Relaxed crystal structures

NaLi2P (P63/mmc), relaxed in r2SCAN:
{"group": "P6_3/mmc", "cell": {"a": 4.682, "c": 7.574}, "sites": [["Na", "2b", 0, 0, 0.25], ["Li", "4f", "1/3", "2/3", 0.5752], ["P", "2c", "1/3", "2/3", 0.25]]}

Li2MgC (P63/mmc), relaxed in r2SCAN:
{"group": "P6_3/mmc", "cell": {"a": 3.88, "c": 7.007}, "sites": [["Mg", "2b", 0, 0, 0.25], ["Li", "4f", "1/3", "2/3", 0.5637], ["C", "2c", "1/3", "2/3", 0.25]]}

Li2CaSi (P63/mmc), relaxed in r2SCAN:
{"group": "P6_3/mmc", "cell": {"a": 4.984, "c": 8.175}, "sites": [["Ca", "2b", 0, 0, 0.25], ["Li", "4f", "1/3", "2/3", 0.5702], ["Si", "2c", "1/3", "2/3", 0.25]]}
